Relaxed surfaces of BeGeAs2 (I-42d)

Miller indices refer to the conventional cell with roughly a = 5.4 Å, c = 10.9 Å. A slab's termination, or an adsorbate's site, needn't be the most stable one. Unless it was free, the lattice is the bulk crystal's, which may come from another functional.

A (110) slab with O added as an adsorbate (8 As, 4 Be, 4 Ge and 1 O atoms), relaxed in r2SCAN with the first 8 atoms held:
17
Lattice="6.6335 0 0 -2.237 6.245 0 0 0 19.8446" pbc="T T F"
As 3.333 2.433 5.596
As -1.174 5.401 5.601
Ge 3.161 0.192 6.214
Be 5.286 3.241 6.243
As 0.141 2.389 7.612
Be 2.315 2.988 7.605
Ge -2.15 6.199 7.683
As 2.24 5.258 7.836
As 3.328 2.222 9.462
Ge -1.025 3.097 9.722
Be 1.381 6.24 9.724
As -0.912 5.54 9.787
O 2.527 5.967 10.779
Be 6.225 0.141 10.927
Ge 1.979 2.919 11.338
As -0.212 2.12 11.842
As 1.721 5.018 12.204

A (110) slab with O added as an adsorbate (8 As, 4 Be, 4 Ge and 1 O atoms), relaxed in r2SCAN with the first 8 atoms held:
17
Lattice="6.6335 0 0 -2.237 6.245 0 0 0 19.8446" pbc="T T F"
As 3.333 2.433 5.596
As -1.174 5.401 5.601
Ge 3.161 0.192 6.214
Be 5.286 3.241 6.243
As 0.141 2.389 7.612
Be 2.315 2.988 7.605
Ge -2.15 6.199 7.683
As 2.24 5.258 7.836
As 3.341 2.193 9.525
Ge -1.006 3.063 9.672
As -0.968 5.482 9.696
Be 1.179 6.146 9.72
Ge 2.107 3.585 11.07
Be 4.344 6.217 11.333
As 2.235 5.763 11.737
As 0.023 2.712 11.962
O 0.556 1.056 12.137

A (110) slab with O added as an adsorbate (8 As, 4 Be, 4 Ge and 1 O atoms), relaxed in r2SCAN with the first 8 atoms held:
17
Lattice="6.6335 0 0 -2.237 6.245 0 0 0 19.8446" pbc="T T F"
As 3.333 2.433 5.596
As -1.174 5.401 5.601
Ge 3.161 0.192 6.214
Be 5.286 3.241 6.243
As 0.141 2.389 7.612
Be 2.315 2.988 7.605
Ge -2.15 6.199 7.683
As 2.24 5.258 7.836
As 3.371 2.144 9.534
Ge -1.003 3.047 9.695
As -1.031 5.497 9.726
Be 1.163 6.038 9.771
O 1.754 5.144 10.896
Ge 2.19 3.301 11.324
Be 0.034 0.117 11.368
As -0.016 2.348 11.825
As 2.784 5.309 12.534

A (110) slab (8 As, 4 Be and 4 Ge atoms), relaxed in r2SCAN with the first 8 atoms held:
16
Lattice="6.6335 0 0 -2.237 6.245 0 0 0 19.8446" pbc="T T F"
As 3.333 2.433 5.596
As -1.174 5.401 5.601
Ge 3.161 0.192 6.214
Be 5.286 3.241 6.243
As 0.141 2.389 7.612
Be 2.315 2.988 7.605
Ge -2.15 6.199 7.683
As 2.24 5.258 7.836
As 3.358 2.135 9.507
Ge -1.032 3.075 9.66
As -0.981 5.509 9.733
Be 1.194 6.11 9.741
Be 6.401 0.116 11.102
Ge 2.038 3.314 11.128
As -0.056 2.275 11.744
As 2.212 5.552 11.752

A (110) slab with S added as an adsorbate (8 As, 4 Be, 4 Ge and 1 S atoms), relaxed in r2SCAN with the first 8 atoms held:
17
Lattice="6.6335 0 0 -2.237 6.245 0 0 0 19.8446" pbc="T T F"
As 3.333 2.433 5.596
As -1.174 5.401 5.601
Ge 3.161 0.192 6.214
Be 5.286 3.241 6.243
As 0.141 2.389 7.612
Be 2.315 2.988 7.605
Ge -2.15 6.199 7.683
As 2.24 5.258 7.836
As 3.332 2.213 9.535
Be 1.15 6.156 9.611
Ge -0.985 3.009 9.718
As -0.984 5.45 9.68
Ge 1.998 3.39 11.203
Be 1.125 0.342 11.551
As 2.147 5.729 11.662
As 0.006 2.252 11.847
S 0.313 6.161 12.883

A (110) slab with S added as an adsorbate (8 As, 4 Be, 4 Ge and 1 S atoms), relaxed in r2SCAN with the first 8 atoms held:
17
Lattice="6.6335 0 0 -2.237 6.245 0 0 0 19.8446" pbc="T T F"
As 3.333 2.433 5.596
As -1.174 5.401 5.601
Ge 3.161 0.192 6.214
Be 5.286 3.241 6.243
As 0.141 2.389 7.612
Be 2.315 2.988 7.605
Ge -2.15 6.199 7.683
As 2.24 5.258 7.836
As 3.329 2.239 9.468
Be 1.18 6.237 9.607
Ge -0.991 2.987 9.73
As -0.991 5.447 9.732
Ge 1.937 3.21 11.232
Be 4.274 6.034 11.359
As 1.418 5.486 11.72
As -0.14 2.022 11.858
S 3.45 4.653 12.61

A (110) slab with S added as an adsorbate (8 As, 4 Be, 4 Ge and 1 S atoms), relaxed in r2SCAN with the first 8 atoms held:
17
Lattice="6.6335 0 0 -2.237 6.245 0 0 0 19.8446" pbc="T T F"
As 3.333 2.433 5.596
As -1.174 5.401 5.601
Ge 3.161 0.192 6.214
Be 5.286 3.241 6.243
As 0.141 2.389 7.612
Be 2.315 2.988 7.605
Ge -2.15 6.199 7.683
As 2.24 5.258 7.836
As 3.377 2.172 9.406
Be 1.173 6.161 9.61
Ge -0.982 3.049 9.712
As -0.996 5.505 9.746
Be 6.442 0.157 11.188
Ge 2.261 2.39 11.533
As 2.212 5.583 11.522
As -0.115 2.245 11.873
S 3.25 0.831 12.85

A (110) slab (8 As, 4 Be and 4 Ge atoms), relaxed in r2SCAN with the first 8 atoms held:
16
Lattice="6.6335 0 0 -2.237 6.245 0 0 0 19.8446" pbc="T T F"
As 3.333 2.433 5.596
As -1.174 5.401 5.601
Ge 3.161 0.192 6.214
Be 5.286 3.241 6.243
As 0.141 2.389 7.612
Be 2.315 2.988 7.605
Ge -2.15 6.199 7.683
As 2.24 5.258 7.836
Be 1.147 6.216 9.585
As 3.31 2.384 9.655
As -0.971 5.388 9.651
Ge -0.902 2.946 9.75
Be 1.809 0.425 11.298
Ge 1.917 3.696 11.276
As 1.834 6.006 11.722
As 0.269 2.058 11.802
